Crystal record: YAlOSe2 (P4/nmm)

This crystal was built from LaInOSe2 (Aem2; itself a constructed crystal) by replacing La by Y, then replacing In by Al.

How was it computed?
The geometry is from HSE06 (our DFT code, 420 eV cutoff) under symmetry constraints. Values from r2SCAN (our DFT code) and the hybrid HISS+SOC (our DFT code) follow a separate relaxation.

Computing times, on virtual CPUs of a shared AMD EPYC server
Method | k-points | One run
HSE06 (our DFT code) | 3×8×8 | 48 s on 6 CPUs
r2SCAN (our DFT code) | 3×8×8 | 52 s on 1 CPU
TPSS (VASP) | 3×8×8 | not given
TASK (VASP) | 3×8×8 | not given
HISS+SOC (our DFT code) | 2×4×4 | 2.4 min on 8 CPUs
One run is the wall time to compute the 10-atom cell from scratch, at fixed geometry with those k-points, plus any analysis of its bands, orbitals and charges, which differs between methods. Semilocal runs correct the energies, forces and stresses of HISS+SOC (our DFT code) for a coarse k-mesh, and a single run's time leaves them out.

A machine-learned potential finds that this structure, once disturbed, distorts and gains at least 19 meV per atom. HISS is a doubly range-separated hybrid on PBE, with exact exchange only at middle range.

Where are the atoms?
The crystal is tetragonal (P4/nmm). Its primitive cell in extended XYZ format, in Å:
10
Lattice="12.8701 0 0 0 2.7236 2.7236 0 -2.7236 2.7236" pbc="T T T"
O 0 0 4.169
O 0 0 1.445
Se 2.733 -1.362 2.807
Se 10.137 1.362 2.807
Se 5.368 1.362 2.807
Se 7.502 -1.362 2.807
Al 5.047 -1.362 2.807
Al 7.823 1.362 2.807
Y 1.12 1.362 2.807
Y 11.75 -1.362 2.807

Y has 4 O at 2.23 Å; Al has 6 Se at 2.31 to 2.74 Å.

What is known of its stability?
At 0 K, HSE06 finds it unstable, with imaginary vibration at the zone centre (down to 147i cm⁻¹).

What does the calculation predict?
Band gap (eV): HSE06 gives 2.17, r2SCAN gives 1.69, HISS+SOC gives 2.45
Formation energy (eV/atom): HSE06 gives −2.068, r2SCAN gives −2.134
Volume per atom (Å³): HSE06 gives 19.09, r2SCAN gives 19.21, HISS+SOC gives 18.99
Harmonic-mean hole mass (m_e): r2SCAN gives 0.48, HISS+SOC gives 0.46
Highest TO phonon at Γ (cm⁻¹): HSE06 gives 543, r2SCAN gives 537

In HSE06 the gap is direct.